Relaxed structures: Y3Si5 on Si(001), with segregated As

The contact is strained to fit the semiconductor's face, in one or more orientations, and the learned potential PET-MAD chose the terminations. DFT then relaxed each cell, with the semiconductor's middle held.

A periodic cell with two interfaces (As2Si95Y16), relaxed in r2SCAN:
113
Lattice="7.6929 0 0 0 7.6929 0 0.3219 1.0274 38.7505" pbc="T T T"
Si 3.846 1.923 0.68
Si 7.693 1.923 0.68
Si 3.846 5.77 0.68
Si 7.693 5.77 0.68
Si 1.923 1.923 2.04
Si 5.77 1.923 2.04
Si 1.923 5.77 2.04
Si 5.77 5.77 2.04
Si 1.923 3.846 3.4
Si 5.77 3.846 3.4
Si 1.923 7.693 3.4
Si 5.77 7.693 3.4
Si 3.846 3.846 4.76
Si 7.693 3.846 4.76
Si 3.846 7.693 4.76
Si 7.693 7.693 4.76
Si 3.829 1.942 6.116
Si 7.684 1.939 6.118
Si 3.835 5.747 6.138
Si 7.685 5.747 6.13
Si 1.907 1.963 7.484
Si 5.751 1.954 7.464
Si 1.905 5.72 7.511
Si 5.763 5.712 7.499
Si 5.729 7.695 8.739
Si 1.892 7.7 8.761
Si 5.761 3.807 8.94
Si 1.903 3.823 8.966
Si 3.815 7.697 10.075
Si 7.64 7.742 10.063
Si 3.845 3.77 10.346
Si 7.661 3.777 10.379
Si 3.804 5.839 11.501
Si 7.654 5.892 11.465
Si 3.806 1.759 11.645
Si 7.666 1.752 11.703
Si 1.872 6.444 12.737
As 5.723 6.375 12.859
Si 1.923 1.178 12.971
Si 5.7 1.152 12.968
Si 3.663 2.961 14.611
Si 1.125 5.426 14.741
Si 5.615 1.849 15.281
Y 5.884 4.908 15.374
Y 3.233 7.605 15.384
Y 0.833 2.557 15.485
Si 7.791 7.304 15.736
Si 3.032 4.728 15.918
Si 1.366 0.507 17.48
Si 6.423 3.441 17.723
Y 3.584 2.661 17.846
Si 4.376 5.525 17.754
Y 1.118 5.306 18.043
Y 6.135 7.984 18.012
Si 0.647 2.433 18.505
Si 3.296 7.467 18.482
Si 6.526 5.68 19.794
Si 4.007 1.122 20.377
Si 2.026 3.141 20.36
Y 1.155 7.981 20.506
Y 6.459 2.874 20.676
Y 3.738 5.6 20.689
Si 0.808 5.085 21.052
Si 5.966 7.65 21.065
Si 4.162 3.293 22.4
Si 7.289 0.728 22.959
Si 1.615 6.372 22.956
Y 6.455 5.594 23.116
Y 1.361 3.159 23.278
Y 4.059 8.165 23.329
Si 6.106 2.651 23.613
Si 3.563 5.241 23.668
Si 1.98 1.075 25.392
Si 7.062 3.903 25.391
Y 4.095 3.216 25.615
Si 4.72 6.166 25.571
Y 6.819 0.886 25.857
Y 1.744 5.94 25.929
Si 1.246 3.064 26.507
Si 3.955 8.21 26.619
Y 6.141 4.99 27.784
As 4.185 2.87 28.501
Si 4.037 6.74 28.452
Si 0.263 7.361 28.491
Si 0.375 2.146 28.583
Si 6.103 2.839 29.898
Si 2.261 2.861 29.912
Si 2.173 6.837 29.854
Si 5.985 6.967 29.889
Si 2.161 4.867 31.182
Si 6.086 4.904 31.171
Si 2.293 0.989 31.309
Si 6.101 1.037 31.381
Si 4.132 4.869 32.549
Si 0.29 4.878 32.603
Si 0.368 1.031 32.655
Si 4.169 1.024 32.685
Si 0.322 2.951 33.991
Si 4.168 2.951 33.991
Si 0.322 6.797 33.991
Si 4.168 6.797 33.991
Si 2.245 2.951 35.351
Si 6.092 2.951 35.351
Si 2.245 6.797 35.351
Si 6.092 6.797 35.351
Si 2.245 1.027 36.711
Si 6.092 1.027 36.711
Si 2.245 4.874 36.711
Si 6.092 4.874 36.711
Si 0.322 1.027 38.071
Si 4.168 1.027 38.071
Si 0.322 4.874 38.071
Si 4.168 4.874 38.071
